Relaxed surfaces of MgMoO4 (P2/c)

Miller indices refer to the conventional cell with roughly a = 4.7 Å, b = 5.7 Å, c = 4.9 Å, beta = 90.3°. A slab's termination, or an adsorbate's site, needn't be the most stable one. Unless it was free, the lattice is the bulk crystal's, which may come from another functional.

A (110) slab (12 Mg, 12 Mo and 48 O atoms), relaxed in r2SCAN:
72
Lattice="4.8844 0 0 -0.0052 14.7632 0 0 0 24.6511" pbc="T T F"
O 1.367 11.689 6.339
O 1.755 2.291 6.941
O 0.898 5.239 6.911
O 1.731 8.909 6.985
Mg 1.316 7.117 7.553
Mo 1.201 10.522 7.557
Mo 1.009 3.684 7.754
O 4.375 10.339 7.946
Mg 1.713 0.676 8.069
O 4.315 3.054 8.151
O 3.05 6.427 8.218
O 2.914 13.887 8.169
O 1.955 11.13 9.135
O 0.231 0.208 9.291
O 1.896 3.893 9.287
O 0.362 7.487 9.296
Mo 3.699 6.515 9.83
Mg 3.641 10.302 9.769
Mo 3.638 13.891 9.756
O 2.586 1.144 9.907
Mg 3.572 2.952 10.002
O 4.408 12.325 10.013
O 4.428 4.918 10.116
O 2.755 8.483 10.053
O 2.118 13.652 10.841
O 2.186 6.262 10.912
O 0.449 9.784 10.887
O 0.43 2.387 10.986
Mg 1.249 11.791 10.975
Mo 1.249 8.215 11.118
Mo 1.157 0.789 11.213
Mg 1.22 4.495 11.202
O 4.634 7.209 11.643
O 4.534 14.596 11.675
O 2.903 10.904 11.841
O 2.878 3.466 11.876
O 2.015 8.312 12.731
O 1.99 0.875 12.765
O 0.354 11.946 12.931
O 0.26 4.57 12.963
Mg 3.673 7.284 13.405
Mo 3.737 10.99 13.393
Mo 3.644 3.563 13.488
O 4.463 9.392 13.621
Mg 3.639 14.75 13.631
O 4.444 1.994 13.72
O 2.707 5.516 13.694
O 2.77 12.89 13.765
O 0.465 6.861 14.491
O 2.138 3.295 14.553
Mg 1.322 8.826 14.605
O 0.48 14.217 14.593
O 2.307 10.635 14.699
Mg 1.252 1.477 14.837
Mo 1.194 5.263 14.777
Mo 1.25 12.651 14.851
O 4.531 4.291 15.311
O 2.997 7.886 15.32
O 4.662 11.571 15.316
O 2.939 0.649 15.472
O 1.843 5.351 16.388
O 1.974 12.655 16.438
O 0.578 8.724 16.455
Mg 3.18 11.102 16.538
O 0.519 1.44 16.66
Mo 3.884 8.094 16.852
Mo 3.692 1.256 17.049
Mg 3.577 4.662 17.053
O 3.162 2.87 17.621
O 3.995 6.54 17.695
O 3.138 9.488 17.665
O 3.526 0.089 18.268

A (11-1) slab (8 Mg, 8 Mo and 32 O atoms), relaxed in r2SCAN:
48
Lattice="6.7734 0 0 -3.2493 6.628 0 0 0 27.1963" pbc="T T F"
O 1.739 0.748 7.776
O 2.863 6.612 8.201
O 1.139 4.581 8.507
O -0.557 2.469 9.017
O 4.008 4.175 8.964
Mo 0.893 1.319 9.143
Mg -0.755 4.454 9.109
Mo 2.552 5.265 9.272
Mg 4.267 2.11 9.556
O 2.254 2.208 9.936
O 4.456 0.173 10.171
O 0.61 0.014 10.374
O -0.504 4.853 11.033
O 2.226 4.805 11.131
O 4.53 2.837 11.464
Mg 2.496 2.949 11.913
Mo 0.915 6.254 11.946
O 0.482 2.418 12.031
O 2.792 0.729 12.215
Mo -0.856 3.546 12.339
Mg 0.774 0.293 12.38
O 5.517 0.385 12.819
O -2.268 5.041 13.112
O 0.499 4.93 13.251
O 2.751 3.149 13.945
O -1.256 3.037 14.084
O 0.982 1.066 14.378
Mg 5.725 1.157 14.816
Mo 4.105 4.532 14.858
O 3.706 0.722 14.981
O 2.767 5.66 15.166
Mo 2.334 1.825 15.251
Mg 0.753 5.13 15.283
O -1.281 5.242 15.732
O 1.023 3.273 16.065
O 3.753 3.226 16.163
O 5.889 1.437 16.822
O 2.043 1.278 17.025
O 0.996 5.871 17.261
Mg -1.017 5.969 17.641
Mo 0.698 2.814 17.925
Mo 5.605 0.132 18.054
Mg 4.004 3.625 18.087
O -0.759 3.904 18.232
O 3.806 5.61 18.18
O 2.11 3.498 18.689
O 0.386 1.467 18.996
O 4.759 0.702 19.42

A (111) slab (8 Mg, 8 Mo and 32 O atoms), relaxed in r2SCAN:
48
Lattice="6.7697 0 0 3.2474 6.6289 0 0 0 26.4345" pbc="T T F"
O 9.268 5.578 7.1
O 2.681 2.031 7.855
O 4.708 3.91 8.101
O 5.925 1.557 8.335
Mo 4.241 2.315 8.643
Mo 9.091 6.005 8.713
O 7.322 6.612 8.796
Mg 1.011 1.934 8.923
Mg 5.72 5.478 8.914
O 4.128 6.539 9.238
O 8.905 4.441 9.545
O 6.254 4.077 10.228
O 3.898 2.405 10.384
O 1.226 1.995 10.918
O 5.866 0.234 11.079
Mg 2.47 3.711 11.408
O 5.928 6.482 11.538
Mo 0.799 0.394 11.653
O 4.073 4.973 11.794
Mo 5.943 4.395 11.918
Mg 4.24 1.115 11.956
O 7.706 4.616 12.446
O 5.578 2.792 12.612
O 2.919 2.466 13.059
O 0.603 0.708 13.375
O 4.714 0.382 13.822
O 5.833 5.187 13.988
Mg 6.052 2.059 14.479
Mo 7.597 5.408 14.516
O 2.696 4.83 14.641
Mo 2.724 2.78 14.782
O 7.612 3.321 14.896
Mg 4.3 6.092 15.026
O 4.426 2.94 15.356
O 2.297 1.179 15.516
O 6.394 0.77 16.051
O 7.285 5.726 16.206
O 4.635 5.362 16.89
O 2.642 3.264 17.197
Mg 2.511 1.24 17.511
Mg 7.819 4.325 17.52
O 6.218 3.191 17.639
Mo 4.448 3.798 17.721
Mo 6.051 0.859 17.792
O 4.367 1.618 18.1
O 8.832 5.893 18.333
O 0.841 1.144 18.579
O 4.272 4.225 19.334
